Relaxed structures: P63mc ZnO(10-10) on P-3m1 Hf2N2S(0001)

2 cells of ZnO(10-10) on 3 of Hf2N2S(0001), with [1-213] along [1-100]; the film is strained by +3.0% and −4.3% in the plane and +1.0% along its normal. The learned potential PET-MAD placed the film on the substrate, for up to three pairs of terminations. DFT then relaxed up to 6 Å on each side of the interface, with the rest of the substrate held and the rest of the film rigid, and the same atoms of each slab alone.

The interface (24 Hf, 24 N, 32 O, 12 S and 32 Zn atoms), relaxed in r2SCAN+rVV10:
124
Lattice="0 6.1848 0 -5.3562 -3.0924 0 0 0 60.48" pbc="T T F"
N -1.786 -1.029 6.961
N -3.571 2.063 6.961
N -0.001 2.063 6.961
Hf -3.571 -2.061 7.493
Hf -1.786 1.032 7.493
Hf -0.001 4.124 7.493
S -5.355 -3.09 9.388
S -3.57 0.003 9.388
S -1.784 3.095 9.388
Hf -1.787 -1.031 11.273
Hf -3.572 2.062 11.273
Hf -0.001 2.062 11.273
N -3.571 -2.062 11.723
N -1.785 1.031 11.723
N 0 4.123 11.723
N -1.785 -1.031 13.443
N -3.571 2.062 13.443
N 0 2.062 13.443
Hf -3.571 -2.062 13.888
Hf -1.785 1.031 13.888
Hf 0 4.123 13.888
S -3.571 0 15.78
S 0 0 15.78
S -1.785 3.092 15.78
Hf -1.785 -1.031 17.672
Hf -3.571 2.062 17.672
Hf 0 2.062 17.672
N -3.571 -2.062 18.116
N -1.785 1.031 18.116
N 0 4.123 18.116
N -1.785 -1.031 19.837
N -3.571 2.062 19.837
N 0 2.062 19.837
Hf -3.571 -2.062 20.281
Hf -1.785 1.031 20.281
Hf 0 4.123 20.281
S -3.571 0 22.174
S 0 0 22.174
S -1.785 3.092 22.174
Hf -1.785 -1.031 24.066
Hf -3.571 2.062 24.066
Hf 0 2.062 24.066
N -3.571 -2.062 24.51
N -1.785 1.031 24.51
N 0 4.123 24.51
N -3.549 2.06 26.243
N -0.009 2.077 26.226
N -1.799 5.142 26.224
Hf -3.593 -2.058 26.675
Hf -5.355 1.048 26.677
Hf -1.775 1.015 26.671
S -0.019 0.006 28.477
S -3.558 -0.055 28.598
S -1.689 3.138 28.659
Hf -3.621 2.117 30.174
Hf -1.921 -1.09 30.666
Hf -0.064 2.113 30.7
N -3.749 4.02 30.897
N -1.862 1.007 31.042
N -5.29 1.232 30.972
O -0.009 2.537 32.801
O -2.194 4.803 32.803
Zn -4.556 1.408 32.857
Zn -1.468 0.486 32.988
Zn -3.988 -1.636 33.668
O -2.82 1.57 33.843
O -5.192 2.986 33.843
Zn -1.627 3.172 33.757
O -3.861 -0.939 35.547
Zn -2.96 0.802 35.647
O -1.192 3.715 35.589
Zn -0.24 5.447 35.641
O -1.246 0.65 36.593
O -3.914 2.201 36.631
Zn -0.195 2.32 36.557
Zn -2.891 3.88 36.582
O -5.241 -0.154 38.415
Zn -1.575 0.009 38.425
Zn -4.253 1.555 38.425
O -2.563 4.484 38.415
Zn -4.253 -1.537 39.406
O -2.563 1.391 39.416
O -5.241 2.938 39.416
Zn -1.574 3.101 39.406
O -3.902 -0.927 41.242
O -1.224 3.711 41.242
Zn -2.914 0.782 41.251
Zn -0.236 5.421 41.251
O -1.224 0.618 42.243
O -3.902 2.164 42.243
Zn -0.235 2.328 42.233
Zn -2.913 3.874 42.233
O -5.241 -0.154 44.069
Zn -1.575 0.009 44.078
Zn -4.253 1.555 44.078
O -2.563 4.484 44.069
Zn -4.253 -1.537 45.06
O -2.563 1.391 45.07
O -5.241 2.938 45.07
Zn -1.574 3.101 45.06
O -3.902 -0.927 46.896
Zn -2.914 0.782 46.905
O -1.224 3.711 46.896
Zn -0.236 5.421 46.905
O -1.224 0.618 47.896
O -3.902 2.164 47.896
Zn -0.235 2.328 47.887
Zn -2.913 3.874 47.887
O -5.233 -0.137 49.71
O -2.555 4.502 49.71
Zn -1.566 0.029 49.752
Zn -4.244 1.575 49.752
Zn -4.262 -1.549 50.642
Zn -1.584 3.09 50.642
O -2.561 1.397 50.736
O -5.239 2.943 50.736
O -3.9 -0.919 52.521
O -1.222 3.72 52.521
Zn -2.922 0.78 52.663
Zn -0.244 5.418 52.663
Zn -0.341 2.152 53.171
Zn -3.019 3.698 53.171
O -1.239 0.604 53.528
O -3.917 2.15 53.528

The strained slab of P63mc ZnO(10-10) alone (32 O and 32 Zn atoms), relaxed in r2SCAN+rVV10:
64
Lattice="0 6.1848 0 -5.3562 -3.0924 0 0 0 34.56" pbc="T T F"
O -5.254 -0.148 6.908
O -2.575 4.492 6.908
Zn -1.677 -0.145 7.264
Zn -4.356 1.399 7.265
Zn -4.26 -1.519 7.773
Zn -1.581 3.12 7.773
O -2.559 1.422 7.915
O -5.238 2.967 7.916
O -3.899 -0.902 9.699
O -1.22 3.737 9.699
Zn -2.923 0.792 9.793
Zn -0.245 5.43 9.794
O -1.215 0.658 10.727
O -3.893 2.204 10.727
Zn -0.225 2.369 10.684
Zn -2.903 3.916 10.684
O -5.24 -0.133 12.539
Zn -1.573 0.03 12.549
Zn -4.251 1.577 12.549
O -2.562 4.506 12.539
Zn -4.251 -1.516 13.53
O -2.561 1.413 13.54
O -5.239 2.959 13.54
Zn -1.573 3.123 13.53
O -3.901 -0.906 15.366
Zn -2.912 0.803 15.375
O -1.222 3.733 15.366
Zn -0.234 5.442 15.375
O -1.222 0.64 16.367
O -3.9 2.186 16.367
Zn -0.234 2.349 16.357
Zn -2.912 3.896 16.357
O -5.24 -0.133 18.193
Zn -1.573 0.03 18.202
Zn -4.251 1.577 18.202
O -2.562 4.506 18.193
Zn -4.251 -1.516 19.184
O -2.561 1.413 19.194
O -5.239 2.959 19.194
Zn -1.573 3.123 19.184
O -3.901 -0.906 21.02
Zn -2.912 0.803 21.029
O -1.222 3.733 21.02
Zn -0.234 5.442 21.029
O -1.222 0.64 22.02
O -3.9 2.186 22.02
Zn -0.234 2.349 22.011
Zn -2.912 3.896 22.011
O -5.232 -0.115 23.834
O -2.554 4.523 23.834
Zn -1.564 0.051 23.876
Zn -4.242 1.597 23.876
Zn -4.261 -1.527 24.766
Zn -1.583 3.111 24.766
O -2.56 1.419 24.86
O -5.238 2.965 24.86
O -3.898 -0.897 26.645
O -1.22 3.741 26.645
Zn -2.921 0.801 26.787
Zn -0.243 5.44 26.787
Zn -0.339 2.173 27.295
Zn -3.017 3.719 27.295
O -1.238 0.625 27.652
O -3.916 2.172 27.652
